Relaxed structures from a DFT study of interstitial Cu at the Σ13 (510)[001] symmetric tilt grain boundary in diamond-cubic Si

They can include metastable forms and reference structures, such as a clean host or a free molecule. Learned potentials proposed many of the starting structures, and made any amorphous part.

A periodic cell (CuSi232, charge +1), relaxed in r2SCAN:
233
Lattice="10.8885 0 0 5.4442 13.8801 0 0 0 31.4618" pbc="T T T"
Si 5.029 6.492 0.218
Si 10.473 6.493 0.218
Si 5.785 10.212 0.282
Si 11.229 10.212 0.282
Si 4.011 8.604 0.515
Si 9.455 8.604 0.516
Si 3.276 5.031 0.939
Si 8.72 5.031 0.938
Si 5.891 2.362 1.011
Si 11.335 2.362 1.011
Si 6.955 6.371 1.734
Si 12.399 6.371 1.734
Si 7.987 12.982 1.989
Si 13.432 12.982 1.99
Si 6.292 11.262 2.306
Si 11.736 11.262 2.306
Si 4.53 3.763 2.41
Si 9.975 3.763 2.409
Si 8.387 8.091 2.607
Si 13.831 8.091 2.606
Si 1.567 1.108 2.744
Si 7.011 1.108 2.744
Si 9.861 12.35 3.315
Si 15.305 12.349 3.316
Si 5.796 5.373 3.484
Si 11.24 5.373 3.485
Si 3.04 2.64 3.844
Si 8.485 2.64 3.843
Si 7.219 9.739 3.829
Si 12.663 9.739 3.829
Si 4.358 7.053 4.289
Si 9.802 7.053 4.29
Si 0.241 0.125 4.408
Si 5.685 0.125 4.408
Si 1.752 4.291 4.976
Si 7.198 4.291 4.975
Si 8.59 11.252 4.973
Si 14.034 11.251 4.975
Si 5.775 8.644 5.359
Si 11.22 8.645 5.358
Si 4.367 1.668 5.529
Si 9.811 1.669 5.529
Si 7.138 12.883 5.939
Si 12.582 12.884 5.939
Si 3.067 5.969 5.952
Si 8.511 5.97 5.954
Si 5.781 3.26 6.554
Si 11.222 3.261 6.556
Si 4.487 10.204 6.562
Si 9.932 10.206 6.559
Si 7.123 7.565 6.995
Si 12.569 7.566 6.992
Si 3.032 0.565 7.094
Si 8.477 0.565 7.093
Si 4.423 4.913 7.549
Si 9.864 4.914 7.554
Si 5.81 11.841 7.599
Si 11.254 11.842 7.599
Si 1.696 2.17 8.148
Si 7.141 2.17 8.149
Si 8.53 9.129 8.102
Si 13.976 9.124 8.108
Si 5.753 6.52 8.61
Si 11.2 6.521 8.607
Si 9.845 13.4 8.712
Si 15.29 13.4 8.71
Si 3.062 3.82 9.138
Si 8.502 3.821 9.144
Si 7.21 10.763 9.147
Si 12.654 10.762 9.145
Si 5.791 1.113 9.752
Si 11.235 1.112 9.751
Si 4.418 8.084 9.768
Si 9.864 8.089 9.757
Si 7.093 5.416 10.169
Si 12.549 5.419 10.161
Si 13.945 12.319 10.348
Si 8.5 12.321 10.351
Si 4.472 2.789 10.725
Si 9.919 2.791 10.725
Si 5.87 9.716 10.736
Si 11.313 9.717 10.734
Si 2.966 6.963 11.298
Si 8.406 6.971 11.278
Si 1.637 0.033 11.421
Si 7.08 0.027 11.419
Si 11.227 4.438 11.836
Si 5.752 4.453 11.849
Si 4.497 11.226 11.882
Si 9.941 11.226 11.884
Si 3.08 1.71 12.229
Si 8.525 1.704 12.222
Si 7.143 8.617 12.396
Si 12.588 8.62 12.392
Si 9.764 5.984 12.907
Si 4.294 5.985 12.964
Si 5.668 12.872 13.105
Si 11.113 12.869 13.108
Si 1.819 3.333 13.293
Si 7.202 3.28 13.279
Si 9.015 9.703 13.41
Si 14.459 9.706 13.409
Si 5.269 7.988 13.724
Si 10.714 7.983 13.716
Si 4.231 0.704 13.983
Si 9.669 0.705 13.981
Si 8.612 4.7 14.582
Si 11.46 2.032 14.738
Si 3.186 4.724 14.695
Si 5.995 2.033 14.798
Si 6.725 12.362 15.204
Si 12.173 12.358 15.206
Si 8.507 10.76 15.434
Si 13.947 10.75 15.436
Si 2.316 0.584 15.509
Si 7.757 0.584 15.515
Si 5.807 7.544 15.944
Si 11.272 7.534 15.932
Si 10.582 3.743 16.048
Si 5.071 3.797 16.012
Si 6.824 5.438 16.244
Si 12.323 5.42 16.26
Cu 9.412 5.772 16.473
Si 7.523 9.036 16.667
Si 13.023 9.002 16.689
Si 4.95 11.677 16.742
Si 10.402 11.669 16.746
Si 3.897 7.656 17.475
Si 9.295 7.793 17.546
Si 2.865 1.047 17.723
Si 8.301 1.037 17.732
Si 4.564 2.765 18.049
Si 10.007 2.736 18.078
Si 11.776 10.283 18.15
Si 6.3 10.294 18.159
Si 2.477 5.938 18.36
Si 7.856 5.923 18.393
Si 9.287 12.923 18.484
Si 14.732 12.922 18.488
Si 1.004 1.664 19.075
Si 6.435 1.676 19.062
Si 5.045 8.67 19.225
Si 10.549 8.678 19.273
Si 3.64 4.284 19.576
Si 9.075 4.279 19.587
Si 7.814 11.394 19.589
Si 13.262 11.394 19.594
Si 11.95 6.96 20.046
Si 6.469 7.001 20.068
Si 5.165 0.021 20.154
Si 10.614 0.013 20.159
Si 2.268 2.775 20.727
Si 7.704 2.765 20.73
Si 9.101 9.747 20.733
Si 14.54 9.738 20.731
Si 5.073 5.376 21.116
Si 10.52 5.379 21.113
Si 6.489 12.353 21.283
Si 11.93 12.361 21.278
Si 3.719 1.142 21.69
Si 9.164 1.138 21.69
Si 7.794 8.065 21.714
Si 13.233 8.056 21.711
Si 6.369 3.821 22.316
Si 11.813 3.82 22.313
Si 5.076 10.763 22.31
Si 10.523 10.771 22.313
Si 9.176 6.462 22.749
Si 3.731 6.462 22.753
Si 7.822 13.461 22.846
Si 13.266 13.459 22.845
Si 6.434 9.115 23.312
Si 11.878 9.113 23.309
Si 5.045 2.183 23.352
Si 10.49 2.183 23.35
Si 2.321 4.901 23.861
Si 7.767 4.902 23.861
Si 9.157 11.857 23.905
Si 14.601 11.853 23.902
Si 5.102 7.506 24.367
Si 10.544 7.508 24.366
Si 1.01 0.624 24.463
Si 6.455 0.625 24.462
Si 3.644 3.263 24.896
Si 9.09 3.264 24.895
Si 7.799 10.205 24.902
Si 13.243 10.203 24.901
Si 6.439 5.943 25.521
Si 11.882 5.944 25.52
Si 5.065 12.91 25.502
Si 10.511 12.912 25.504
Si 3.765 8.61 25.929
Si 9.208 8.61 25.929
Si 2.356 1.704 26.099
Si 7.801 1.705 26.098
Si 4.986 4.31 26.483
Si 10.43 4.311 26.483
Si 6.379 11.233 26.481
Si 11.824 11.232 26.481
Si 7.891 7.066 27.051
Si 13.335 7.065 27.05
Si 3.774 0.114 27.168
Si 9.218 0.113 27.167
Si 6.357 2.799 27.628
Si 11.801 2.799 27.628
Si 5.092 9.581 27.614
Si 10.536 9.581 27.614
Si 7.78 12.314 27.973
Si 13.225 12.314 27.973
Si 3.715 5.409 28.142
Si 9.159 5.409 28.142
Si 6.564 8.049 28.714
Si 12.009 8.049 28.713
Si 5.189 1.152 28.851
Si 10.633 1.152 28.851
Si 9.045 10.703 29.047
Si 14.489 10.704 29.047
Si 1.839 4.322 29.151
Si 7.283 4.322 29.151
Si 5.588 6.042 29.468
Si 11.032 6.043 29.468
Si 6.621 13.312 29.723
Si 12.065 13.312 29.723
Si 7.685 9.303 30.447
Si 13.129 9.303 30.447
Si 4.855 11.972 30.519
Si 10.299 11.972 30.519
Si 4.12 1.664 30.942
Si 9.564 1.664 30.942
Si 2.346 3.272 31.175
Si 7.79 3.271 31.175
Si 8.546 13.433 31.239
Si 13.991 13.433 31.24

A periodic cell (CuSi232, charge +1), relaxed in r2SCAN:
233
Lattice="10.8885 0 0 5.4442 13.8801 0 0 0 31.4618" pbc="T T T"
Si 4.926 6.466 0.273
Si 10.37 6.465 0.272
Si 5.682 10.184 0.336
Si 11.126 10.185 0.338
Si 3.907 8.576 0.57
Si 9.351 8.576 0.57
Si 3.173 5.005 0.993
Si 8.617 5.005 0.993
Si 5.787 2.336 1.067
Si 11.232 2.336 1.067
Si 6.851 6.345 1.791
Si 12.296 6.345 1.79
Si 7.885 12.957 2.046
Si 13.329 12.957 2.046
Si 6.189 11.236 2.361
Si 11.633 11.236 2.362
Si 4.427 3.738 2.466
Si 9.871 3.738 2.466
Si 8.284 8.066 2.663
Si 13.729 8.066 2.663
Si 1.465 1.083 2.802
Si 6.909 1.083 2.801
Si 9.758 12.324 3.373
Si 15.202 12.324 3.372
Si 5.692 5.348 3.542
Si 11.137 5.348 3.541
Si 2.937 2.616 3.902
Si 8.381 2.616 3.902
Si 7.116 9.714 3.886
Si 12.561 9.714 3.887
Si 4.255 7.028 4.348
Si 9.7 7.029 4.347
Si 0.138 0.1 4.465
Si 5.583 0.1 4.465
Si 7.093 4.267 5.036
Si 12.538 4.268 5.035
Si 8.487 11.226 5.032
Si 13.932 11.226 5.032
Si 5.673 8.62 5.418
Si 11.118 8.62 5.418
Si 4.265 1.645 5.587
Si 9.709 1.646 5.587
Si 2.964 5.946 6.013
Si 8.408 5.946 6.013
Si 7.035 12.86 5.997
Si 12.48 12.86 5.996
Si 5.675 3.238 6.617
Si 11.12 3.239 6.616
Si 4.386 10.18 6.621
Si 9.829 10.18 6.62
Si 7.021 7.54 7.055
Si 12.465 7.541 7.055
Si 2.929 0.543 7.152
Si 8.374 0.543 7.152
Si 4.316 4.89 7.615
Si 9.761 4.892 7.614
Si 5.708 11.818 7.659
Si 11.152 11.817 7.656
Si 1.595 2.15 8.209
Si 7.04 2.149 8.21
Si 8.43 9.1 8.167
Si 13.874 9.1 8.167
Si 5.652 6.495 8.672
Si 11.096 6.497 8.673
Si 9.745 13.378 8.766
Si 15.187 13.379 8.77
Si 2.953 3.801 9.208
Si 8.398 3.803 9.208
Si 7.108 10.738 9.205
Si 12.552 10.739 9.203
Si 5.686 1.093 9.811
Si 11.131 1.093 9.81
Si 4.314 8.058 9.827
Si 9.758 8.061 9.829
Si 6.989 5.396 10.238
Si 12.432 5.395 10.238
Si 8.401 12.298 10.403
Si 13.84 12.297 10.406
Si 4.373 2.773 10.789
Si 9.819 2.775 10.787
Si 5.768 9.689 10.792
Si 11.214 9.692 10.793
Si 2.863 6.938 11.36
Si 8.307 6.94 11.362
Si 1.542 0.011 11.471
Si 6.98 0.01 11.477
Si 5.659 4.426 11.922
Si 11.105 4.425 11.924
Si 4.393 11.2 11.935
Si 9.842 11.203 11.94
Si 2.973 1.693 12.283
Si 8.413 1.695 12.278
Si 7.036 8.596 12.457
Si 12.481 8.593 12.455
Si 4.188 5.958 13.026
Si 9.633 5.957 13.026
Si 5.577 12.839 13.148
Si 10.992 12.868 13.16
Si 1.71 3.305 13.359
Si 7.153 3.308 13.357
Si 8.92 9.68 13.464
Si 14.356 9.682 13.463
Si 5.165 7.962 13.785
Si 10.613 7.959 13.786
Si 4.125 0.699 14.043
Si 9.612 0.696 14
Si 5.894 2.041 14.831
Si 11.35 2.038 14.837
Si 3.069 4.704 14.76
Si 8.51 4.706 14.762
Si 12.11 12.318 15.227
Si 6.62 12.348 15.256
Si 7.683 0.599 15.515
Si 8.382 10.738 15.477
Si 13.873 10.712 15.508
Si 2.203 0.57 15.56
Si 5.724 7.512 15.997
Si 11.167 7.504 15.998
Si 4.966 3.797 16.064
Si 10.408 3.794 16.056
Si 6.744 5.401 16.298
Si 12.19 5.396 16.298
Si 7.483 8.971 16.725
Si 12.922 8.96 16.726
Si 4.872 11.632 16.799
Si 10.299 11.584 16.819
Cu 11.546 13.608 17.267
Si 3.803 7.623 17.523
Si 9.246 7.626 17.52
Si 2.75 1.014 17.775
Si 8.245 1.004 17.754
Si 4.437 2.743 18.082
Si 9.919 2.769 18.097
Si 6.227 10.229 18.202
Si 11.681 10.212 18.221
Si 2.362 5.905 18.395
Si 7.801 5.913 18.394
Si 14.642 12.874 18.537
Si 9.17 12.9 18.564
Si 0.883 1.644 19.111
Si 6.298 1.63 19.083
Si 4.954 8.624 19.277
Si 10.396 8.611 19.284
Si 3.526 4.258 19.624
Si 8.964 4.263 19.618
Si 13.158 11.357 19.648
Si 7.707 11.337 19.652
Si 6.391 6.944 20.084
Si 11.837 6.933 20.085
Si 10.49 13.87 20.237
Si 15.955 13.866 20.207
Si 2.153 2.748 20.772
Si 7.613 2.723 20.754
Si 9.004 9.695 20.782
Si 14.445 9.698 20.778
Si 4.974 5.349 21.152
Si 10.413 5.347 21.161
Si 6.384 12.323 21.332
Si 11.828 12.323 21.334
Si 9.059 1.1 21.738
Si 3.595 1.121 21.758
Si 7.68 8.022 21.755
Si 13.125 8.02 21.752
Si 6.261 3.777 22.342
Si 11.703 3.791 22.363
Si 4.97 10.731 22.36
Si 10.416 10.73 22.362
Si 3.629 6.428 22.793
Si 9.069 6.429 22.796
Si 7.713 13.424 22.902
Si 13.16 13.427 22.9
Si 4.94 2.155 23.406
Si 10.383 2.152 23.4
Si 6.331 9.08 23.357
Si 11.778 9.078 23.357
Si 2.217 4.872 23.907
Si 7.662 4.861 23.895
Si 9.054 11.821 23.955
Si 14.497 11.821 23.954
Si 4.995 7.474 24.412
Si 10.439 7.475 24.413
Si 0.901 0.593 24.516
Si 6.348 0.594 24.515
Si 3.539 3.236 24.948
Si 8.983 3.231 24.946
Si 7.693 10.171 24.951
Si 13.138 10.169 24.951
Si 6.334 5.908 25.56
Si 11.778 5.914 25.569
Si 10.405 12.879 25.556
Si 15.847 12.878 25.557
Si 3.662 8.577 25.978
Si 9.105 8.578 25.978
Si 2.251 1.675 26.149
Si 7.695 1.674 26.151
Si 4.881 4.282 26.535
Si 10.326 4.281 26.532
Si 6.276 11.201 26.532
Si 11.721 11.2 26.532
Si 7.785 7.031 27.095
Si 13.23 7.035 27.101
Si 3.669 0.084 27.22
Si 9.113 0.083 27.221
Si 6.252 2.77 27.681
Si 11.697 2.77 27.68
Si 4.987 9.55 27.664
Si 10.431 9.55 27.665
Si 7.676 12.284 28.025
Si 13.119 12.283 28.026
Si 3.611 5.38 28.194
Si 9.055 5.379 28.192
Si 6.461 8.017 28.762
Si 11.905 8.02 28.765
Si 5.084 1.123 28.904
Si 10.528 1.123 28.904
Si 8.942 10.675 29.1
Si 14.386 10.674 29.1
Si 1.735 4.293 29.204
Si 7.18 4.293 29.204
Si 5.484 6.014 29.521
Si 10.927 6.014 29.52
Si 6.518 13.283 29.776
Si 11.961 13.283 29.776
Si 7.581 9.273 30.498
Si 13.025 9.274 30.5
Si 4.751 11.943 30.572
Si 10.195 11.943 30.573
Si 4.017 1.637 30.997
Si 9.461 1.636 30.997
Si 2.242 3.245 31.23
Si 7.687 3.245 31.23
Si 8.443 13.405 31.294
Si 13.887 13.405 31.294

A periodic cell (CuSi232, charge +1), relaxed in r2SCAN:
233
Lattice="10.8885 0 0 5.4442 13.8801 0 0 0 31.4618" pbc="T T T"
Si 5.045 6.422 0.216
Si 10.489 6.422 0.217
Si 5.802 10.142 0.281
Si 11.246 10.142 0.281
Si 4.027 8.534 0.515
Si 9.471 8.534 0.514
Si 3.292 4.961 0.938
Si 8.736 4.961 0.939
Si 5.907 2.292 1.01
Si 11.351 2.292 1.009
Si 6.969 6.301 1.735
Si 12.414 6.301 1.735
Si 8.003 12.912 1.989
Si 13.447 12.912 1.99
Si 6.307 11.192 2.307
Si 11.752 11.191 2.307
Si 4.546 3.693 2.41
Si 9.99 3.693 2.41
Si 8.402 8.023 2.606
Si 13.847 8.021 2.607
Si 1.581 1.038 2.744
Si 7.026 1.038 2.746
Si 9.875 12.278 3.318
Si 15.319 12.278 3.318
Si 5.81 5.304 3.485
Si 11.253 5.303 3.485
Si 3.052 2.571 3.843
Si 8.499 2.57 3.845
Si 7.233 9.669 3.831
Si 12.678 9.667 3.832
Si 4.372 6.984 4.292
Si 9.816 6.986 4.289
Si 0.257 0.054 4.409
Si 5.7 0.054 4.41
Si 1.766 4.222 4.978
Si 7.21 4.221 4.977
Si 8.605 11.18 4.978
Si 14.048 11.179 4.977
Si 5.79 8.575 5.362
Si 11.235 8.573 5.364
Si 4.377 1.598 5.529
Si 9.827 1.598 5.53
Si 7.151 12.812 5.942
Si 12.596 12.812 5.941
Si 3.08 5.9 5.957
Si 8.522 5.904 5.951
Si 5.787 3.192 6.553
Si 11.236 3.191 6.559
Si 4.498 10.132 6.567
Si 9.945 10.133 6.566
Si 7.136 7.496 7
Si 12.58 7.492 7.002
Si 3.045 0.495 7.098
Si 8.493 0.494 7.095
Si 9.882 4.853 7.547
Si 4.434 4.845 7.556
Si 5.824 11.769 7.602
Si 11.269 11.769 7.603
Si 7.142 2.091 8.144
Si 8.549 9.05 8.113
Si 13.988 9.051 8.114
Si 1.719 2.11 8.153
Si 11.214 6.447 8.623
Si 5.761 6.455 8.616
Si 9.863 13.333 8.713
Si 15.296 13.32 8.717
Si 8.465 3.788 9.106
Si 7.216 10.682 9.149
Si 3.08 3.753 9.154
Si 12.664 10.686 9.151
Si 11.239 1.049 9.74
Si 5.809 1.041 9.765
Si 4.423 8.011 9.778
Si 9.874 8.01 9.778
Si 12.556 5.339 10.182
Si 7.088 5.363 10.193
Si 8.53 12.226 10.341
Si 13.959 12.238 10.355
Si 4.499 2.728 10.734
Si 9.875 2.754 10.671
Si 5.885 9.635 10.745
Si 11.328 9.639 10.743
Si 2.977 6.886 11.315
Si 8.426 6.89 11.312
Si 7.112 13.827 11.418
Si 12.541 13.82 11.426
Si 5.782 4.371 11.882
Si 11.226 4.38 11.877
Si 4.509 11.144 11.887
Si 9.957 11.147 11.899
Si 3.11 1.646 12.237
Si 8.518 1.628 12.24
Cu 11.074 1.712 12.446
Si 7.154 8.54 12.409
Si 12.598 8.544 12.407
Si 4.307 5.906 12.981
Si 9.744 5.905 12.982
Si 5.681 12.775 13.134
Si 11.13 12.795 13.119
Si 1.866 3.28 13.337
Si 7.277 3.253 13.324
Si 9.03 9.624 13.422
Si 14.474 9.629 13.423
Si 5.284 7.91 13.742
Si 10.73 7.907 13.739
Si 4.25 0.632 13.988
Si 9.659 0.58 14.059
Si 8.63 4.657 14.72
Si 5.997 1.993 14.785
Si 11.471 1.956 14.85
Si 3.202 4.684 14.755
Si 6.756 12.277 15.226
Si 12.187 12.279 15.216
Si 13.973 10.681 15.449
Si 2.345 0.498 15.521
Si 8.532 10.67 15.451
Si 7.71 0.527 15.551
Si 5.093 3.748 16.035
Si 10.526 3.754 16.016
Si 5.841 7.462 15.956
Si 11.282 7.467 15.955
Si 6.866 5.355 16.259
Si 12.302 5.36 16.266
Si 7.593 8.92 16.68
Si 13.039 8.923 16.677
Si 4.98 11.589 16.755
Si 10.423 11.584 16.755
Si 3.916 7.583 17.475
Si 9.361 7.584 17.477
Si 2.888 0.972 17.735
Si 8.328 0.973 17.744
Si 10.027 2.693 18.044
Si 4.582 2.691 18.055
Si 6.343 10.189 18.154
Si 11.789 10.188 18.154
Si 2.485 5.865 18.358
Si 7.931 5.865 18.354
Si 9.306 12.843 18.489
Si 14.749 12.844 18.488
Si 1.012 1.605 19.057
Si 6.455 1.606 19.069
Si 5.075 8.581 19.228
Si 10.521 8.581 19.229
Si 3.655 4.216 19.576
Si 9.101 4.216 19.571
Si 7.832 11.313 19.59
Si 13.276 11.313 19.59
Si 6.514 6.902 20.036
Si 11.958 6.903 20.039
Si 10.63 13.827 20.155
Si 16.076 13.829 20.152
Si 2.282 2.703 20.719
Si 7.731 2.706 20.722
Si 9.121 9.663 20.723
Si 14.566 9.662 20.723
Si 5.098 5.311 21.107
Si 10.542 5.31 21.106
Si 6.505 12.286 21.275
Si 11.95 12.284 21.276
Si 3.734 1.07 21.685
Si 9.181 1.07 21.685
Si 7.806 7.985 21.701
Si 13.251 7.986 21.703
Si 6.388 3.752 22.309
Si 11.831 3.75 22.308
Si 5.095 10.693 22.304
Si 10.539 10.692 22.305
Si 3.75 6.391 22.743
Si 9.194 6.39 22.742
Si 7.84 13.388 22.84
Si 13.285 13.388 22.84
Si 5.065 2.113 23.344
Si 10.509 2.113 23.346
Si 6.454 9.041 23.303
Si 11.898 9.041 23.304
Si 2.342 4.831 23.854
Si 7.786 4.832 23.855
Si 9.176 11.783 23.897
Si 14.621 11.783 23.897
Si 5.119 7.437 24.36
Si 10.563 7.436 24.36
Si 1.028 0.553 24.458
Si 6.472 0.553 24.457
Si 3.664 3.193 24.89
Si 9.108 3.193 24.891
Si 7.817 10.132 24.896
Si 13.261 10.132 24.896
Si 6.457 5.874 25.515
Si 11.901 5.873 25.515
Si 5.084 12.839 25.499
Si 10.528 12.839 25.498
Si 3.783 8.539 25.925
Si 9.227 8.539 25.924
Si 2.375 1.634 26.093
Si 7.819 1.634 26.093
Si 5.004 4.24 26.479
Si 10.449 4.24 26.479
Si 6.398 11.161 26.477
Si 11.843 11.162 26.477
Si 7.909 6.995 27.047
Si 13.353 6.995 27.046
Si 3.792 0.042 27.164
Si 9.236 0.042 27.163
Si 6.375 2.728 27.625
Si 11.82 2.728 27.625
Si 5.11 9.511 27.61
Si 10.554 9.511 27.61
Si 7.798 12.243 27.97
Si 13.242 12.243 27.97
Si 3.733 5.338 28.138
Si 9.177 5.338 28.139
Si 6.582 7.978 28.71
Si 12.026 7.978 28.71
Si 5.206 1.081 28.848
Si 10.65 1.081 28.847
Si 9.063 10.633 29.045
Si 14.508 10.633 29.045
Si 1.857 4.252 29.148
Si 7.301 4.252 29.148
Si 5.605 5.972 29.465
Si 11.05 5.972 29.466
Si 6.638 13.241 29.721
Si 12.082 13.241 29.721
Si 7.702 9.233 30.444
Si 13.146 9.232 30.444
Si 4.872 11.902 30.518
Si 10.316 11.901 30.518
Si 4.137 1.593 30.94
Si 9.581 1.593 30.94
Si 2.363 3.202 31.173
Si 7.807 3.202 31.173
Si 8.563 13.362 31.238
Si 14.007 13.362 31.239

A periodic cell (CuSi232, charge +1), relaxed in r2SCAN:
233
Lattice="10.8885 0 0 5.4442 13.8801 0 0 0 31.4618" pbc="T T T"
Si 5.042 6.424 0.219
Si 10.486 6.424 0.22
Si 5.799 10.143 0.284
Si 11.243 10.143 0.284
Si 4.024 8.535 0.516
Si 9.469 8.535 0.518
Si 3.29 4.962 0.941
Si 8.734 4.962 0.941
Si 5.904 2.293 1.012
Si 11.348 2.293 1.012
Si 6.967 6.303 1.737
Si 12.411 6.302 1.737
Si 8.001 12.913 1.992
Si 13.444 12.913 1.992
Si 6.305 11.192 2.309
Si 11.749 11.192 2.309
Si 4.544 3.694 2.412
Si 9.987 3.693 2.413
Si 8.4 8.022 2.61
Si 13.844 8.023 2.608
Si 1.58 1.039 2.746
Si 7.023 1.039 2.746
Si 9.872 12.279 3.32
Si 15.317 12.278 3.318
Si 5.807 5.305 3.488
Si 11.252 5.303 3.487
Si 3.053 2.571 3.846
Si 8.495 2.571 3.846
Si 7.231 9.669 3.834
Si 12.675 9.668 3.832
Si 4.37 6.987 4.291
Si 9.814 6.982 4.294
Si 0.254 0.055 4.409
Si 5.699 0.054 4.411
Si 1.765 4.222 4.979
Si 7.206 4.222 4.98
Si 8.601 11.181 4.98
Si 14.048 11.178 4.977
Si 5.788 8.575 5.366
Si 11.231 8.573 5.362
Si 4.378 1.599 5.531
Si 9.822 1.598 5.53
Si 7.146 12.814 5.943
Si 12.595 12.81 5.94
Si 3.075 5.906 5.955
Si 8.522 5.898 5.959
Si 5.787 3.192 6.56
Si 11.233 3.191 6.557
Si 4.498 10.134 6.569
Si 9.941 10.129 6.565
Si 7.135 7.491 7.001
Si 12.578 7.498 7.003
Si 3.044 0.496 7.095
Si 8.491 0.491 7.094
Si 9.878 4.844 7.558
Si 4.431 4.852 7.552
Si 5.82 11.772 7.606
Si 11.27 11.762 7.598
Si 7.156 2.099 8.145
Si 8.541 9.051 8.113
Si 13.989 9.055 8.117
Si 1.7 2.096 8.153
Si 5.764 6.449 8.621
Si 11.201 6.458 8.618
Si 9.855 13.315 8.702
Si 15.299 13.33 8.719
Si 8.527 3.736 9.148
Si 3.018 3.798 9.124
Si 7.216 10.684 9.149
Si 12.664 10.691 9.156
Si 5.8 1.03 9.733
Si 11.248 1.039 9.765
Si 4.428 8.013 9.78
Si 9.866 8.016 9.78
Si 7.129 5.341 10.161
Si 12.523 5.371 10.201
Si 8.525 12.228 10.345
Si 13.952 12.254 10.359
Si 4.436 2.715 10.64
Si 9.936 2.72 10.745
Si 5.878 9.645 10.745
Si 11.328 9.642 10.746
Si 2.975 6.9 11.316
Si 8.418 6.893 11.317
Si 7.084 13.787 11.414
Si 12.527 13.851 11.432
Si 5.807 4.442 11.88
Si 11.206 4.381 11.883
Si 9.953 11.146 11.895
Si 4.502 11.153 11.894
Si 3.016 1.623 12.211
Si 8.537 1.643 12.243
Si 7.147 8.55 12.408
Si 12.593 8.55 12.413
Cu 5.203 2.341 12.81
Si 4.298 5.928 12.988
Si 9.741 5.916 12.988
Si 5.685 12.784 13.122
Si 11.13 12.786 13.124
Si 1.809 3.26 13.317
Si 7.333 3.283 13.359
Si 9.024 9.632 13.425
Si 14.469 9.635 13.423
Si 5.281 7.926 13.746
Si 10.725 7.916 13.745
Si 9.706 0.634 13.979
Si 4.221 0.58 14.061
Si 3.189 4.651 14.717
Si 11.439 2 14.792
Si 8.639 4.701 14.769
Si 6.055 1.946 14.934
Si 6.748 12.29 15.222
Si 12.194 12.269 15.218
Si 2.277 0.543 15.546
Si 7.818 0.469 15.521
Si 8.527 10.685 15.453
Si 13.974 10.673 15.454
Si 10.532 3.754 16.042
Si 5.832 7.478 15.961
Si 11.285 7.463 15.958
Si 5.084 3.76 16.051
Si 6.851 5.374 16.279
Si 12.312 5.355 16.261
Si 7.594 8.929 16.682
Si 13.036 8.923 16.684
Si 4.979 11.592 16.759
Si 10.422 11.593 16.758
Si 3.914 7.59 17.485
Si 9.36 7.587 17.479
Si 2.88 0.98 17.748
Si 8.33 0.974 17.739
Si 4.573 2.7 18.07
Si 10.023 2.696 18.06
Si 6.343 10.194 18.159
Si 11.785 10.193 18.157
Si 2.484 5.868 18.358
Si 7.927 5.873 18.368
Si 9.302 12.85 18.491
Si 14.748 12.846 18.495
Si 1.007 1.609 19.074
Si 6.453 1.608 19.064
Si 5.074 8.587 19.235
Si 10.517 8.585 19.232
Si 3.647 4.224 19.59
Si 9.095 4.219 19.582
Si 7.83 11.318 19.595
Si 13.273 11.316 19.595
Si 6.51 6.909 20.047
Si 11.954 6.906 20.04
Si 10.627 13.832 20.157
Si 16.072 13.831 20.161
Si 2.278 2.709 20.732
Si 7.723 2.706 20.725
Si 9.118 9.666 20.727
Si 14.562 9.666 20.729
Si 5.094 5.316 21.116
Si 10.538 5.314 21.112
Si 6.503 12.287 21.282
Si 11.946 12.288 21.279
Si 3.732 1.074 21.691
Si 9.175 1.073 21.691
Si 7.803 7.991 21.709
Si 13.247 7.988 21.706
Si 6.382 3.753 22.314
Si 11.825 3.756 22.317
Si 5.091 10.696 22.31
Si 10.535 10.695 22.308
Si 9.191 6.394 22.748
Si 3.746 6.395 22.75
Si 7.838 13.391 22.845
Si 13.28 13.391 22.845
Si 6.45 9.045 23.31
Si 11.895 9.044 23.307
Si 5.06 2.116 23.351
Si 10.504 2.116 23.352
Si 2.338 4.835 23.861
Si 7.783 4.834 23.859
Si 9.173 11.785 23.902
Si 14.616 11.786 23.902
Si 5.115 7.44 24.366
Si 10.56 7.439 24.365
Si 1.024 0.556 24.462
Si 6.468 0.556 24.462
Si 3.66 3.196 24.896
Si 9.104 3.196 24.897
Si 7.813 10.135 24.901
Si 13.257 10.134 24.9
Si 6.453 5.875 25.519
Si 11.897 5.877 25.521
Si 5.08 12.842 25.503
Si 10.524 12.842 25.503
Si 3.779 8.542 25.93
Si 9.223 8.542 25.929
Si 2.371 1.636 26.098
Si 7.815 1.636 26.099
Si 5.001 4.243 26.483
Si 10.445 4.243 26.483
Si 6.394 11.164 26.481
Si 11.839 11.164 26.481
Si 7.905 6.997 27.05
Si 13.349 6.998 27.051
Si 3.788 0.045 27.168
Si 9.233 0.045 27.168
Si 6.371 2.731 27.629
Si 11.816 2.731 27.629
Si 5.106 9.513 27.614
Si 10.55 9.513 27.614
Si 7.794 12.245 27.974
Si 13.239 12.245 27.974
Si 3.729 5.341 28.142
Si 9.174 5.341 28.143
Si 6.579 7.98 28.714
Si 12.022 7.98 28.715
Si 5.202 1.083 28.851
Si 10.647 1.083 28.851
Si 9.06 10.635 29.049
Si 14.504 10.636 29.049
Si 1.853 4.254 29.152
Si 7.298 4.254 29.152
Si 5.602 5.974 29.469
Si 11.046 5.974 29.469
Si 6.635 13.243 29.725
Si 12.079 13.243 29.724
Si 7.699 9.234 30.448
Si 13.143 9.234 30.448
Si 4.869 11.903 30.522
Si 10.313 11.903 30.521
Si 4.134 1.595 30.944
Si 9.578 1.595 30.944
Si 2.36 3.203 31.176
Si 7.804 3.203 31.176
Si 8.56 13.364 31.241
Si 14.004 13.364 31.241
